Relaxed crystal structures

Li3OBr (Pm-3m), relaxed in r2SCAN+D4:
{"group": "Pm-3m", "cell": {"a": 3.939}, "sites": [["O", "1a", 0, 0, 0], ["Li", "3d", 0.5, 0, 0], ["Br", "1b", 0.5, 0.5, 0.5]]}

LiNbO3 (R3c), relaxed in r2SCAN+D4:
{"group": "R3c", "cell": {"a": 5.122, "c": 13.851}, "sites": [["Nb", "6a", 0, 0, 0], ["Li", "6a", 0, 0, 0.282], ["O", "18b", 0.0435, 0.3439, 0.0632]]}

LiAlO2 (R-3m), relaxed in r2SCAN+D4:
{"group": "R-3m", "cell": {"a": 2.79, "c": 14.094}, "sites": [["Li", "3a", 0, 0, 0], ["Al", "3b", 0, 0, 0.5], ["O", "6c", 0, 0, 0.2388]]}

Li4AlH3O2 (R-3m), relaxed in r2SCAN+D4:
{"group": "R-3m", "cell": {"a": 2.797, "c": 34.895}, "sites": [["Al", "3a", 0, 0, 0], ["H", "6c", 0, 0, 0.1008], ["Li", "6c", 0, 0, 0.1996], ["O", "6c", 0, 0, 0.3043], ["Li", "6c", 0, 0, 0.4008], ["H", "3b", 0, 0, 0.5]]}

Li4AlH3O2 (R-3m), relaxed in r2SCAN+D4:
{"group": "R-3m", "cell": {"a": 2.789, "c": 35.63}, "sites": [["Al", "3a", 0, 0, 0], ["H", "6c", 0, 0, 0.1004], ["Li", "6c", 0, 0, 0.1989], ["O", "6c", 0, 0, 0.3619], ["Li", "6c", 0, 0, 0.2673], ["H", "3b", 0, 0, 0.5]]}

Li5H3(OH)2 (I4/mmm), relaxed in r2SCAN+D4:
{"group": "I4/mmm", "cell": {"a": 2.875, "c": 22.722}, "sites": [["H", "2a", 0, 0, 0], ["Li", "2b", 0, 0, 0.5], ["Li", "4e", 0, 0, 0.0884], ["H", "4e", 0, 0, 0.4147], ["O", "4e", 0, 0, 0.1797], ["Li", "4e", 0, 0, 0.3332], ["H", "4e", 0, 0, 0.222]]}

Li4ScH3O2 (R-3m), relaxed in r2SCAN+rVV10:
{"group": "R-3m", "cell": {"a": 3.029, "c": 35.447}, "sites": [["Sc", "3a", 0, 0, 0], ["H", "6c", 0, 0, 0.102], ["Li", "6c", 0, 0, 0.199], ["O", "6c", 0, 0, 0.3011], ["Li", "6c", 0, 0, 0.4026], ["H", "3b", 0, 0, 0.5]]}

Li4AlH3O2 (P-3m1), relaxed in r2SCAN+D4:
{"group": "P-3m1", "cell": {"a": 2.779, "c": 11.832}, "sites": [["Al", "1a", 0, 0, 0], ["O", "2d", "1/3", "2/3", 0.0872], ["Li", "2c", 0, 0, 0.208], ["H", "2d", "1/3", "2/3", 0.6944], ["Li", "2d", "1/3", "2/3", 0.4028], ["H", "1b", 0, 0, 0.5]]}

Li4H3(OH) (R3m), relaxed in r2SCAN+rVV10:
{"group": "R3m", "cell": {"a": 5.954, "c": 6.892}, "sites": [["O", "3a", 0, 0, 0.99], ["H", "3a", 0, 0, 0.1301], ["Li", "3a", 0, 0, 0.483], ["Li", "9b", 0.8164, 0.1836, 0.1581], ["H", "9b", 0.166, 0.834, 0.3186]]}

Li4ZnO3 (I-4m2), relaxed in r2SCAN+D4:
{"group": "I-4m2", "cell": {"a": 3.213, "c": 13.776}, "sites": [["Zn", "2a", 0, 0, 0], ["O", "4f", 0, 0.5, 0.0881], ["O", "2d", 0, 0.5, 0.75], ["Li", "4e", 0, 0, 0.1792], ["Li", "4e", 0, 0, 0.3468]]}

Li2ZnO2 (P42/nmc), relaxed in r2SCAN+D4:
{"group": "P4_2/nmc", "origin": 1, "cell": {"a": 3.234, "c": 9.08}, "sites": [["Zn", "2a", 0, 0, 0], ["O", "4d", 0, 0.5, 0.1311], ["Li", "4c", 0, 0, 0.2799]]}

LiGaO2 (P-4m2), relaxed in r2SCAN+rVV10:
{"group": "P-4m2", "cell": {"a": 3.067, "c": 4.448}, "sites": [["Ga", "1a", 0, 0, 0], ["Li", "1c", 0.5, 0.5, 0.5], ["O", "2g", 0, 0.5, 0.235]]}

Li2CdSiO4 (I-4), relaxed in r2SCAN+rVV10:
{"group": "I-4", "cell": {"a": 4.475, "c": 8.847}, "sites": [["Si", "2a", 0, 0, 0], ["Li", "2b", 0, 0, 0.5], ["Cd", "2c", 0, 0.5, 0.25], ["Li", "2d", 0, 0.5, 0.75], ["O", "8g", 0.2347, 0.1918, 0.1047]]}

Li4CdO3 (I-4m2), relaxed in r2SCAN+rVV10:
{"group": "I-4m2", "cell": {"a": 3.287, "c": 14.656}, "sites": [["Cd", "2a", 0, 0, 0], ["O", "4f", 0, 0.5, 0.1019], ["O", "2d", 0, 0.5, 0.75], ["Li", "4e", 0, 0, 0.1819], ["Li", "4e", 0, 0, 0.338]]}

Li2HgO2 (I4/mmm), relaxed in r2SCAN+D4:
{"group": "I4/mmm", "cell": {"a": 3.017, "c": 12.531}, "sites": [["Hg", "2a", 0, 0, 0], ["O", "4e", 0, 0, 0.1581], ["Li", "4e", 0, 0, 0.3117]]}
